Relaxed crystal structures

Ba2Ca(BO3)2 (C2/m), relaxed in r2SCAN:
{"group": "C2/m", "cell": {"a": 9.674, "b": 5.446, "c": 6.64, "beta": 119.52}, "sites": [["Ba", "4i", 0.2115, 0, 0.6843], ["Ca", "2a", 0, 0, 0], ["B", "4i", 0.4371, 0, 0.2449], ["O", "4i", 0.2771, 0, 0.1763], ["O", "8j", 0.0176, 0.2805, 0.2733]]}

Ba2Ca(BO3)2 (R-3m), relaxed in r2SCAN:
{"group": "R-3m", "cell": {"a": 5.496, "c": 17.449}, "sites": [["Ca", "3a", 0, 0, 0], ["Ba", "6c", 0, 0, 0.2197], ["B", "6c", 0, 0, 0.4175], ["O", "18h", 0.1879, 0.8121, 0.0836]]}

SrSb4O11 (P6322), relaxed in r2SCAN:
{"group": "P6_322", "cell": {"a": 6.302, "c": 12.052}, "sites": [["Sr", "2c", "1/3", "2/3", 0.25], ["Sb", "2d", "1/3", "2/3", 0.75], ["Sb", "6g", 0.6495, 0, 0], ["O", "4f", "1/3", "2/3", 0.0332], ["O", "6g", 0.2566, 0, 0], ["O", "12i", 0.0567, 0.4161, 0.6592]]}

Na2Bi4O7 (C2/c), relaxed in r2SCAN:
{"group": "C2/c", "cell": {"a": 11.256, "b": 17.045, "c": 5.866, "beta": 117.36}, "sites": [["Na", "8f", 0.0678, 0.0884, 0.0611], ["Bi", "8f", 0.1383, 0.2495, 0.6746], ["Bi", "8f", 0.2103, 0.4306, 0.2855], ["O", "4e", 0, 0.8133, 0.25], ["O", "8f", 0.1411, 0.1419, 0.4633], ["O", "8f", 0.1934, 0.3127, 0.0565], ["O", "8f", 0.1846, 0.0158, 0.8814]]}
